Relaxed surfaces of NbGeSe (C2/m)

Miller indices refer to the conventional cell with roughly a = 9.4 Å, b = 3.4 Å, c = 7.9 Å, beta = 119.5°. A slab's termination, or an adsorbate's site, needn't be the most stable one. Unless it was free, the lattice is the bulk crystal's, which may come from another functional.

A (001) slab (8 Ge, 8 Nb and 8 Se atoms), relaxed in r2SCAN+rVV10:
24
Lattice="5.0689 0 0 -2.2854 6.4121 0 0 0 27.9456" pbc="T T F"
Se 0.815 2.18 7.313
Se 3.065 4.806 7.63
Nb 0.728 0.434 9.059
Nb -0.409 3.437 9.077
Ge 3.278 1.206 9.897
Ge 1.925 4.357 10.024
Ge 0.919 2.151 11.144
Ge -0.227 5.463 11.062
Nb 3.467 3.082 11.892
Nb 2.318 6.312 11.897
Se 2.077 4.408 13.633
Se 3.217 1.199 13.65
Se -0.229 3.591 14.146
Se 0.911 0.382 14.163
Nb -0.479 1.708 15.904
Nb -1.616 4.89 15.899
Ge 2.068 2.64 16.652
Ge 0.929 5.74 16.734
Ge 1.063 0.433 17.772
Ge -0.29 3.585 17.899
Nb 3.397 1.353 18.718
Nb 2.26 4.357 18.737
Se 2.706 6.396 20.166
Se 2.173 2.611 20.483

A (20-1) slab (6 Ge, 6 Nb and 6 Se atoms), relaxed in r2SCAN+rVV10:
18
Lattice="3.4036 0 0 1.7018 6.8601 0 0 0 27.3024" pbc="T T F"
Se 1.702 3.905 7.332
Ge 3.404 0.676 7.763
Nb 3.404 5.59 8.397
Nb 1.702 1.868 9.414
Se 3.404 3.67 10.055
Ge 1.702 6.694 10.331
Ge 1.702 1.357 12.162
Se 3.404 4.438 12.459
Nb 1.702 6.256 13.132
Nb 3.404 2.364 14.17
Se 1.702 4.182 14.844
Ge 1.702 0.403 15.14
Ge 3.404 1.926 16.972
Se 1.702 4.951 17.247
Nb 3.404 6.753 17.888
Nb 1.702 3.031 18.905
Ge 3.404 1.085 19.539
Se 3.404 4.715 19.971
